Relaxed structures from a DFT study of Cu on Al's site at the antiphase boundary on (110) in NiAl (Pm-3m)

They can include metastable forms and reference structures, such as a clean host or a free molecule. Learned potentials proposed many of the starting structures, and made any amorphous part.

A guest at one site (Al71CuNi72), relaxed in r2SCAN:
144
Lattice="0 8.1003 0 -8.5917 0 0 -1.4319 -2.842 24.3886" pbc="T T T"
Al -7.164 0.416 0.955
Al -4.3 0.416 0.955
Al -1.438 0.416 0.955
Ni -8.598 2.441 0.955
Ni -5.732 2.441 0.955
Ni -2.869 2.442 0.957
Al -7.165 4.467 0.954
Al -4.3 4.467 0.954
Al -1.438 4.467 0.954
Ni -8.597 6.492 0.959
Ni -5.732 6.491 0.959
Ni -2.869 6.492 0.958
Ni -8.598 0.41 2.98
Ni -5.732 0.41 2.98
Ni -2.869 0.41 2.983
Al -7.164 2.437 2.979
Al -4.3 2.437 2.981
Al -1.438 2.437 2.981
Ni -8.597 4.459 2.981
Ni -5.732 4.459 2.982
Ni -2.869 4.461 2.984
Al -7.165 6.486 2.984
Al -4.301 6.486 2.984
Al -1.436 6.487 2.984
Al -7.165 0.416 5.009
Al -4.303 0.415 5.014
Al -1.435 0.415 5.014
Ni -8.597 2.441 4.996
Ni -5.732 2.441 4.995
Ni -2.869 2.44 5.005
Al -7.165 4.466 5.013
Al -4.304 4.466 5.017
Al -1.435 4.466 5.017
Ni -8.595 6.493 5.009
Ni -5.734 6.493 5.009
Ni -2.869 6.49 5.004
Ni -2.87 0.42 7.043
Al -7.164 2.439 7.014
Al -4.302 2.439 7.027
Al -1.436 2.439 7.027
Al -7.165 6.489 7.035
Al -4.303 6.488 7.029
Al -1.436 6.488 7.029
Ni -8.587 0.419 7.052
Ni -5.743 0.419 7.052
Ni -8.587 4.47 7.061
Ni -5.743 4.47 7.061
Ni -2.87 4.468 7.05
Ni -8.599 2.409 9.012
Ni -5.732 2.409 9.014
Ni -2.87 6.458 9.048
Al -7.165 0.416 9.118
Al -4.302 0.384 9.065
Al -1.437 0.384 9.065
Ni -2.87 2.413 9.057
Al -7.165 4.403 9.117
Al -4.305 4.437 9.075
Al -1.433 4.437 9.076
Ni -8.587 6.458 9.05
Ni -5.744 6.458 9.051
Al -4.339 2.414 11.021
Al -1.4 2.414 11.021
Al -7.166 6.458 11.044
Al -4.298 6.455 11.037
Al -1.44 6.455 11.037
Ni -8.634 0.34 11.077
Ni -5.696 0.34 11.078
Ni -2.869 0.391 11.068
Cu -7.166 2.381 11.086
Ni -8.6 4.438 11.099
Ni -5.729 4.439 11.099
Ni -2.869 4.424 11.079
Ni -7.165 -0.367 13.196
Ni -4.298 -0.364 13.199
Ni -1.439 -0.364 13.2
Al -8.56 1.673 13.174
Al -5.768 1.673 13.174
Al -2.868 1.657 13.211
Ni -7.164 3.73 13.233
Ni -4.306 3.676 13.193
Ni -1.431 3.677 13.193
Al -8.602 5.713 13.24
Al -5.725 5.713 13.24
Al -2.868 5.699 13.236
Al -8.598 -0.365 15.198
Al -5.731 -0.365 15.197
Al -2.868 -0.362 15.2
Ni -7.164 1.654 15.204
Ni -4.315 1.659 15.19
Ni -1.421 1.659 15.19
Al -8.596 3.682 15.204
Al -5.732 3.683 15.204
Al -2.868 3.676 15.198
Ni -7.164 5.713 15.225
Ni -4.295 5.707 15.224
Ni -1.441 5.708 15.224
Ni -7.164 -0.398 17.224
Ni -4.298 -0.395 17.226
Ni -1.438 -0.395 17.226
Al -8.596 1.633 17.235
Al -5.732 1.633 17.235
Al -2.869 1.634 17.226
Ni -7.164 3.653 17.23
Ni -4.3 3.65 17.225
Ni -1.436 3.65 17.225
Al -8.597 5.684 17.246
Al -5.731 5.684 17.247
Al -2.869 5.683 17.247
Al -8.596 -0.392 19.258
Al -5.732 -0.392 19.258
Al -2.868 -0.392 19.258
Ni -7.164 1.633 19.263
Ni -4.299 1.633 19.261
Ni -1.438 1.632 19.261
Al -8.597 3.657 19.26
Al -5.732 3.658 19.259
Al -2.868 3.657 19.258
Ni -7.165 5.683 19.273
Ni -4.3 5.683 19.274
Ni -1.437 5.683 19.273
Al -8.596 -2.415 21.293
Al -5.733 -2.415 21.292
Al -2.869 -2.415 21.293
Ni -7.164 -0.388 21.287
Ni -4.301 -0.389 21.288
Ni -1.437 -0.389 21.287
Al -8.597 1.635 21.287
Al -5.733 1.635 21.287
Al -2.868 1.635 21.287
Ni -7.164 3.661 21.289
Ni -4.3 3.661 21.289
Ni -1.437 3.661 21.288
Ni -7.164 -2.419 23.317
Ni -4.301 -2.42 23.316
Ni -1.437 -2.419 23.317
Al -8.596 -0.395 23.315
Al -5.732 -0.395 23.315
Al -2.869 -0.394 23.316
Ni -7.164 1.63 23.313
Ni -4.3 1.63 23.312
Ni -1.437 1.63 23.313
Al -8.597 3.655 23.317
Al -5.733 3.655 23.317
Al -2.868 3.655 23.317

A guest at one site (Al71CuNi72), relaxed in r2SCAN:
144
Lattice="0 8.1003 0 -8.5917 0 0 -1.4319 -2.842 24.3886" pbc="T T T"
Al -7.165 0.419 0.955
Al -4.3 0.419 0.956
Al -1.438 0.419 0.956
Ni -8.597 2.443 0.958
Ni -5.732 2.443 0.958
Ni -2.869 2.445 0.96
Al -7.164 4.469 0.955
Al -4.301 4.47 0.956
Al -1.436 4.469 0.956
Ni -8.597 6.494 0.959
Ni -5.733 6.495 0.96
Ni -2.869 6.494 0.961
Ni -8.597 0.417 2.978
Ni -5.732 0.417 2.978
Ni -2.869 0.418 2.987
Al -7.164 2.444 2.982
Al -4.303 2.445 2.983
Al -1.434 2.445 2.983
Ni -8.594 4.468 2.981
Ni -5.736 4.468 2.982
Ni -2.869 4.469 2.978
Al -7.164 6.495 2.984
Al -4.303 6.495 2.985
Al -1.434 6.495 2.985
Al -7.165 0.428 5.008
Al -4.302 0.427 5.015
Al -1.436 0.427 5.015
Ni -8.591 2.454 5.007
Ni -5.738 2.455 5.007
Ni -2.868 2.453 4.997
Al -7.165 4.478 5.016
Al -4.302 4.477 5.009
Al -1.436 4.477 5.009
Ni -8.589 6.505 5.011
Ni -5.739 6.505 5.012
Ni -2.869 6.501 4.998
Ni -8.612 0.435 7.029
Ni -5.717 0.434 7.029
Al -7.165 2.428 7.047
Al -4.297 2.455 7.021
Al -1.441 2.456 7.021
Ni -8.589 4.485 7.045
Ni -5.741 4.485 7.045
Ni -2.869 4.484 7.039
Al -4.297 6.5 7.022
Al -1.44 6.501 7.022
Ni -2.869 0.433 7.059
Al -7.165 6.532 7.057
Ni -8.612 2.445 9.041
Ni -5.72 2.445 9.041
Ni -2.87 2.416 9.05
Ni -8.62 6.45 9.045
Ni -5.711 6.449 9.045
Ni -2.869 6.485 9.048
Cu -7.164 0.393 9.074
Al -4.337 0.401 9.07
Al -1.401 0.401 9.069
Al -4.3 4.449 9.066
Al -1.439 4.449 9.066
Al -7.165 4.451 9.065
Al -7.166 2.387 11.003
Al -4.303 2.429 11.036
Al -1.437 2.429 11.036
Al -7.166 6.514 11.001
Al -4.298 6.47 11.037
Al -1.441 6.471 11.037
Ni -8.62 0.392 11.096
Ni -5.71 0.392 11.097
Ni -2.87 0.397 11.062
Ni -8.581 4.442 11.069
Ni -5.749 4.442 11.069
Ni -2.869 4.443 11.072
Ni -7.166 -0.377 13.196
Ni -4.302 -0.382 13.194
Ni -1.436 -0.382 13.195
Al -8.597 1.643 13.23
Al -5.731 1.643 13.23
Al -2.868 1.639 13.23
Ni -7.165 3.666 13.188
Ni -4.3 3.675 13.194
Ni -1.438 3.674 13.194
Al -8.588 5.692 13.222
Al -5.74 5.692 13.222
Al -2.868 5.691 13.234
Al -8.597 -0.385 15.203
Al -5.732 -0.386 15.203
Al -2.868 -0.387 15.202
Ni -7.164 1.64 15.215
Ni -4.3 1.639 15.217
Ni -1.437 1.639 15.217
Al -8.595 3.664 15.201
Al -5.733 3.664 15.201
Al -2.869 3.664 15.203
Ni -7.164 5.69 15.217
Ni -4.305 5.689 15.214
Ni -1.432 5.689 15.214
Ni -7.164 -0.414 17.231
Ni -4.3 -0.415 17.23
Ni -1.436 -0.415 17.23
Al -8.596 1.617 17.243
Al -5.732 1.617 17.243
Al -2.869 1.617 17.243
Ni -7.164 3.636 17.23
Ni -4.3 3.636 17.23
Ni -1.435 3.636 17.23
Al -8.596 5.667 17.243
Al -5.733 5.667 17.243
Al -2.869 5.667 17.241
Al -8.596 -0.403 19.262
Al -5.732 -0.403 19.261
Al -2.869 -0.403 19.261
Ni -7.165 1.622 19.27
Ni -4.3 1.623 19.271
Ni -1.437 1.623 19.27
Al -8.596 3.647 19.262
Al -5.732 3.648 19.261
Al -2.869 3.648 19.261
Ni -7.164 5.672 19.271
Ni -4.301 5.673 19.27
Ni -1.437 5.673 19.269
Al -8.597 -2.421 21.292
Al -5.732 -2.421 21.293
Al -2.869 -2.421 21.292
Ni -7.164 -0.394 21.29
Ni -4.3 -0.394 21.29
Ni -1.437 -0.394 21.29
Al -8.597 1.629 21.293
Al -5.733 1.629 21.292
Al -2.868 1.629 21.292
Ni -7.164 3.656 21.29
Ni -4.3 3.655 21.29
Ni -1.437 3.656 21.29
Ni -7.164 -2.422 23.317
Ni -4.3 -2.422 23.317
Ni -1.437 -2.422 23.317
Al -8.597 -0.397 23.317
Al -5.732 -0.397 23.318
Al -2.869 -0.397 23.318
Ni -7.163 1.628 23.317
Ni -4.3 1.628 23.315
Ni -1.437 1.628 23.317
Al -8.596 3.653 23.318
Al -5.732 3.654 23.319
Al -2.869 3.653 23.319

A guest at one site (Al71CuNi72), relaxed in r2SCAN:
144
Lattice="0 8.1003 0 -8.5917 0 0 -1.4319 -2.842 24.3886" pbc="T T T"
Al -7.165 0.418 0.958
Al -4.303 0.418 0.959
Al -1.435 0.418 0.959
Ni -8.597 2.443 0.956
Ni -5.733 2.443 0.956
Ni -2.869 2.444 0.962
Al -7.165 4.469 0.957
Al -4.303 4.47 0.958
Al -1.435 4.47 0.958
Ni -8.594 6.493 0.961
Ni -5.736 6.493 0.961
Ni -2.869 6.494 0.958
Ni -8.59 0.418 2.989
Ni -5.739 0.418 2.989
Ni -2.869 0.416 2.978
Al -7.164 2.445 2.981
Al -4.3 2.445 2.983
Al -1.437 2.445 2.983
Ni -8.59 4.468 2.987
Ni -5.74 4.468 2.987
Ni -2.869 4.47 2.978
Al -7.165 6.495 2.989
Al -4.303 6.495 2.983
Al -1.434 6.495 2.983
Al -4.299 0.426 5.008
Al -1.439 0.426 5.008
Al -7.165 0.462 5.041
Ni -8.619 2.455 4.978
Ni -5.71 2.454 4.977
Ni -2.869 2.454 5.013
Al -7.165 4.446 5.042
Al -4.299 4.482 5.007
Al -1.439 4.482 5.007
Ni -8.584 6.506 5.005
Ni -5.745 6.506 5.005
Ni -2.868 6.505 4.998
Ni -8.612 0.421 7.043
Ni -5.717 0.419 7.043
Ni -2.869 0.451 7.04
Cu -7.165 2.462 7.018
Al -4.337 2.458 7.023
Al -1.401 2.458 7.023
Ni -8.619 4.511 7.04
Ni -5.712 4.51 7.04
Ni -2.87 4.48 7.04
Al -7.165 6.507 7.025
Al -4.299 6.509 7.025
Al -1.44 6.509 7.025
Al -7.165 0.43 9.039
Ni -2.87 2.43 9.036
Al -7.165 4.423 9.03
Ni -8.589 6.478 9.047
Ni -5.743 6.477 9.047
Al -4.299 0.402 9.067
Al -1.44 0.402 9.068
Ni -8.613 2.426 9.064
Ni -5.719 2.426 9.064
Al -4.3 4.456 9.067
Al -1.439 4.456 9.066
Ni -2.87 6.479 9.052
Al -7.166 2.426 11.035
Al -4.301 2.426 11.032
Al -1.438 2.425 11.032
Al -7.166 6.476 11.03
Al -4.304 6.476 11.034
Al -1.435 6.476 11.034
Ni -8.59 0.394 11.065
Ni -5.74 0.395 11.065
Ni -2.869 0.392 11.074
Ni -8.59 4.444 11.062
Ni -5.741 4.445 11.063
Ni -2.869 4.445 11.072
Ni -7.164 -0.381 13.195
Ni -4.302 -0.381 13.194
Ni -1.435 -0.381 13.195
Al -8.596 1.637 13.23
Al -5.732 1.637 13.23
Al -2.868 1.639 13.23
Ni -7.165 3.669 13.195
Ni -4.302 3.669 13.193
Ni -1.436 3.669 13.193
Al -8.595 5.687 13.228
Al -5.733 5.687 13.229
Al -2.868 5.689 13.23
Al -8.596 -0.389 15.203
Al -5.732 -0.389 15.203
Al -2.868 -0.389 15.203
Ni -7.164 1.636 15.217
Ni -4.3 1.636 15.217
Ni -1.436 1.636 15.217
Al -8.596 3.661 15.203
Al -5.732 3.661 15.203
Al -2.868 3.661 15.202
Ni -7.164 5.686 15.217
Ni -4.3 5.686 15.217
Ni -1.436 5.686 15.217
Ni -7.163 -0.417 17.232
Ni -4.3 -0.417 17.231
Ni -1.436 -0.417 17.231
Al -8.596 1.615 17.244
Al -5.732 1.615 17.244
Al -2.869 1.615 17.244
Ni -7.164 3.633 17.231
Ni -4.3 3.633 17.231
Ni -1.436 3.633 17.231
Al -8.596 5.664 17.244
Al -5.732 5.664 17.244
Al -2.869 5.665 17.244
Al -8.596 -0.404 19.263
Al -5.732 -0.404 19.263
Al -2.868 -0.404 19.263
Ni -7.164 1.621 19.271
Ni -4.3 1.621 19.272
Ni -1.437 1.621 19.271
Al -8.596 3.646 19.263
Al -5.733 3.646 19.263
Al -2.868 3.646 19.263
Ni -7.164 5.672 19.271
Ni -4.301 5.671 19.271
Ni -1.437 5.671 19.271
Al -8.597 -2.422 21.293
Al -5.732 -2.422 21.294
Al -2.869 -2.422 21.294
Ni -7.164 -0.395 21.291
Ni -4.3 -0.396 21.292
Ni -1.437 -0.395 21.291
Al -8.597 1.628 21.293
Al -5.732 1.628 21.294
Al -2.869 1.628 21.294
Ni -7.164 3.655 21.292
Ni -4.3 3.655 21.291
Ni -1.437 3.655 21.292
Ni -7.164 -2.422 23.318
Ni -4.3 -2.423 23.319
Ni -1.437 -2.422 23.318
Al -8.597 -0.397 23.317
Al -5.732 -0.398 23.319
Al -2.869 -0.397 23.319
Ni -7.164 1.627 23.318
Ni -4.3 1.628 23.319
Ni -1.437 1.627 23.318
Al -8.597 3.653 23.319
Al -5.733 3.653 23.32
Al -2.868 3.653 23.32

A guest at one site (Al71CuNi72), relaxed in r2SCAN:
144
Lattice="0 8.1003 0 -8.5917 0 0 -1.4319 -2.842 24.3886" pbc="T T T"
Ni -8.616 2.441 0.934
Ni -5.714 2.441 0.934
Al -7.165 0.447 0.988
Al -4.298 0.413 0.953
Al -1.439 0.413 0.953
Ni -2.869 2.441 0.973
Al -7.165 4.435 0.987
Al -4.299 4.469 0.953
Al -1.439 4.469 0.954
Ni -8.585 6.491 0.959
Ni -5.744 6.491 0.959
Ni -2.869 6.491 0.955
Ni -8.616 0.392 2.979
Ni -5.713 0.39 2.979
Ni -2.868 0.425 2.98
Cu -7.165 2.439 2.978
Al -4.34 2.44 2.979
Al -1.397 2.441 2.979
Ni -8.615 4.486 2.98
Ni -5.716 4.485 2.98
Ni -2.869 4.453 2.979
Al -7.165 6.491 2.979
Al -4.299 6.49 2.979
Al -1.438 6.491 2.979
Al -4.299 0.422 5.008
Al -1.439 0.422 5.008
Al -7.165 0.456 4.973
Ni -2.869 2.449 4.982
Ni -8.616 2.451 5.021
Ni -5.714 2.451 5.021
Al -7.165 4.445 4.976
Al -4.299 4.477 5.008
Al -1.44 4.477 5.008
Ni -8.586 6.5 4.997
Ni -5.744 6.5 4.997
Ni -2.869 6.5 5.001
Ni -8.591 0.436 7.028
Ni -5.74 0.436 7.028
Ni -2.87 0.435 7.039
Al -7.165 2.455 7.024
Al -4.301 2.455 7.019
Al -1.437 2.454 7.019
Ni -8.591 4.486 7.029
Ni -5.74 4.486 7.029
Ni -2.87 4.487 7.039
Al -7.165 6.505 7.016
Al -4.303 6.504 7.022
Al -1.436 6.505 7.022
Ni -2.869 2.432 9.044
Ni -8.595 6.482 9.046
Ni -5.736 6.482 9.046
Ni -2.87 6.482 9.05
Al -7.165 0.407 9.061
Al -4.303 0.407 9.06
Al -1.435 0.407 9.06
Ni -8.598 2.432 9.05
Ni -5.733 2.432 9.05
Al -7.165 4.457 9.061
Al -4.303 4.458 9.06
Al -1.435 4.458 9.06
Al -7.165 2.43 11.036
Al -4.3 2.43 11.035
Al -1.438 2.43 11.035
Al -7.165 6.48 11.035
Al -4.302 6.48 11.034
Al -1.436 6.48 11.034
Ni -8.597 0.399 11.07
Ni -5.732 0.399 11.07
Ni -2.868 0.398 11.068
Ni -8.596 4.448 11.07
Ni -5.732 4.448 11.07
Ni -2.869 4.45 11.068
Ni -7.164 -0.377 13.197
Ni -4.301 -0.377 13.196
Ni -1.436 -0.377 13.197
Al -8.596 1.642 13.232
Al -5.732 1.642 13.232
Al -2.868 1.641 13.231
Ni -7.165 3.673 13.197
Ni -4.3 3.674 13.197
Ni -1.438 3.674 13.196
Al -8.596 5.692 13.232
Al -5.732 5.692 13.232
Al -2.868 5.692 13.231
Al -8.596 -0.386 15.206
Al -5.732 -0.386 15.206
Al -2.868 -0.386 15.205
Ni -7.164 1.64 15.22
Ni -4.299 1.64 15.219
Ni -1.436 1.639 15.22
Al -8.596 3.665 15.205
Al -5.733 3.664 15.205
Al -2.868 3.664 15.205
Ni -7.164 5.691 15.22
Ni -4.3 5.689 15.22
Ni -1.436 5.69 15.22
Ni -7.163 -0.415 17.234
Ni -4.3 -0.415 17.234
Ni -1.437 -0.415 17.234
Al -8.596 1.617 17.246
Al -5.732 1.617 17.247
Al -2.869 1.617 17.247
Ni -7.163 3.635 17.234
Ni -4.3 3.635 17.233
Ni -1.436 3.635 17.234
Al -8.596 5.666 17.246
Al -5.732 5.667 17.247
Al -2.869 5.667 17.247
Al -8.596 -0.404 19.264
Al -5.731 -0.404 19.265
Al -2.869 -0.404 19.265
Ni -7.164 1.62 19.274
Ni -4.301 1.622 19.276
Ni -1.437 1.621 19.274
Al -8.596 3.646 19.265
Al -5.733 3.646 19.266
Al -2.868 3.646 19.265
Ni -7.164 5.672 19.274
Ni -4.3 5.671 19.276
Ni -1.437 5.672 19.273
Al -8.597 -2.423 21.296
Al -5.735 -2.423 21.298
Al -2.867 -2.423 21.297
Ni -7.164 -0.396 21.29
Ni -4.301 -0.396 21.297
Ni -1.438 -0.396 21.29
Al -8.597 1.627 21.296
Al -5.735 1.628 21.298
Al -2.867 1.628 21.298
Ni -7.167 3.654 21.294
Ni -4.3 3.654 21.291
Ni -1.434 3.654 21.294
Ni -7.171 -2.425 23.326
Ni -4.301 -2.426 23.315
Ni -1.43 -2.424 23.326
Al -8.596 -0.399 23.316
Al -5.732 -0.399 23.322
Al -2.869 -0.399 23.322
Ni -7.171 1.626 23.326
Ni -4.3 1.627 23.315
Ni -1.43 1.626 23.326
Al -8.597 3.651 23.325
Al -5.734 3.651 23.32
Al -2.867 3.651 23.32

A guest at one site (Al71CuNi72), relaxed in r2SCAN:
144
Lattice="0 8.1003 0 -8.5917 0 0 -1.4319 -2.842 24.3886" pbc="T T T"
Cu -7.165 0.417 0.954
Al -4.338 0.417 0.954
Al -1.399 0.417 0.954
Ni -2.869 2.432 0.956
Ni -8.617 2.464 0.955
Ni -5.714 2.463 0.955
Al -7.165 4.467 0.954
Al -4.299 4.467 0.954
Al -1.439 4.467 0.954
Ni -8.616 6.471 0.955
Ni -5.713 6.47 0.956
Ni -2.869 6.503 0.956
Al -7.165 2.409 2.944
Al -7.165 6.523 2.945
Ni -8.616 0.414 3.002
Ni -5.713 0.414 3.001
Ni -2.869 0.414 2.966
Al -4.299 2.444 2.979
Al -1.439 2.444 2.979
Ni -8.586 4.464 2.976
Ni -5.744 4.464 2.977
Ni -2.869 4.464 2.982
Al -4.299 6.488 2.979
Al -1.439 6.489 2.979
Al -7.165 0.423 5.007
Al -4.301 0.423 5.003
Al -1.438 0.423 5.003
Ni -8.59 2.448 4.989
Ni -5.74 2.448 4.989
Ni -2.869 2.449 4.999
Al -7.165 4.473 4.999
Al -4.303 4.473 5.005
Al -1.435 4.473 5.005
Ni -8.59 6.497 4.99
Ni -5.74 6.497 4.989
Ni -2.869 6.496 4.999
Ni -8.598 0.435 7.039
Ni -5.733 0.435 7.039
Ni -2.869 0.434 7.032
Al -7.165 2.453 7.021
Al -4.303 2.454 7.02
Al -1.435 2.454 7.02
Ni -8.595 4.485 7.034
Ni -5.736 4.485 7.034
Ni -2.87 4.485 7.038
Al -7.165 6.504 7.021
Al -4.303 6.503 7.02
Al -1.435 6.503 7.02
Ni -8.598 2.43 9.049
Ni -5.733 2.43 9.049
Ni -2.869 2.431 9.047
Ni -8.598 6.482 9.049
Ni -5.733 6.481 9.048
Ni -2.87 6.481 9.047
Al -7.165 0.406 9.065
Al -4.301 0.406 9.063
Al -1.438 0.406 9.063
Al -7.165 4.456 9.063
Al -4.302 4.456 9.062
Al -1.437 4.456 9.062
Al -7.165 2.429 11.036
Al -4.301 2.429 11.036
Al -1.438 2.429 11.036
Al -7.165 6.479 11.036
Al -4.301 6.479 11.036
Al -1.438 6.479 11.036
Ni -8.597 0.398 11.072
Ni -5.733 0.398 11.072
Ni -2.869 0.398 11.071
Ni -8.597 4.448 11.071
Ni -5.732 4.448 11.071
Ni -2.869 4.448 11.071
Ni -7.164 -0.378 13.198
Ni -4.3 -0.377 13.197
Ni -1.437 -0.378 13.198
Al -8.596 1.641 13.234
Al -5.732 1.641 13.233
Al -2.868 1.641 13.233
Ni -7.164 3.673 13.197
Ni -4.301 3.673 13.198
Ni -1.437 3.673 13.197
Al -8.596 5.691 13.233
Al -5.732 5.692 13.233
Al -2.868 5.691 13.233
Al -8.596 -0.386 15.206
Al -5.732 -0.386 15.207
Al -2.869 -0.386 15.207
Ni -7.163 1.639 15.222
Ni -4.3 1.639 15.221
Ni -1.436 1.639 15.221
Al -8.596 3.664 15.206
Al -5.732 3.664 15.207
Al -2.869 3.664 15.207
Ni -7.163 5.69 15.22
Ni -4.3 5.689 15.221
Ni -1.437 5.689 15.221
Ni -7.163 -0.415 17.235
Ni -4.3 -0.414 17.236
Ni -1.437 -0.415 17.234
Al -8.596 1.617 17.248
Al -5.733 1.617 17.248
Al -2.868 1.617 17.248
Ni -7.164 3.636 17.235
Ni -4.3 3.635 17.236
Ni -1.436 3.636 17.235
Al -8.596 5.667 17.246
Al -5.731 5.667 17.248
Al -2.869 5.667 17.248
Al -8.596 -0.403 19.266
Al -5.734 -0.403 19.268
Al -2.866 -0.403 19.268
Ni -7.167 1.622 19.276
Ni -4.301 1.622 19.272
Ni -1.434 1.622 19.275
Al -8.596 3.647 19.267
Al -5.734 3.647 19.268
Al -2.866 3.647 19.268
Ni -7.164 5.672 19.27
Ni -4.3 5.673 19.278
Ni -1.437 5.672 19.271
Al -8.596 -2.421 21.292
Al -5.732 -2.421 21.297
Al -2.869 -2.421 21.297
Ni -7.172 -0.394 21.3
Ni -4.3 -0.393 21.29
Ni -1.43 -0.394 21.3
Al -8.597 1.629 21.301
Al -5.735 1.629 21.295
Al -2.867 1.629 21.295
Ni -7.171 3.656 21.301
Ni -4.301 3.654 21.29
Ni -1.43 3.656 21.3
Ni -7.144 -2.423 23.294
Ni -4.3 -2.423 23.33
Ni -1.456 -2.422 23.295
Al -8.597 -0.429 23.349
Al -5.73 -0.395 23.316
Al -2.871 -0.394 23.316
Ni -7.175 1.628 23.319
Ni -4.3 1.628 23.313
Ni -1.425 1.628 23.319
Al -5.73 3.65 23.316
Al -2.871 3.65 23.316
Al -8.597 3.684 23.35
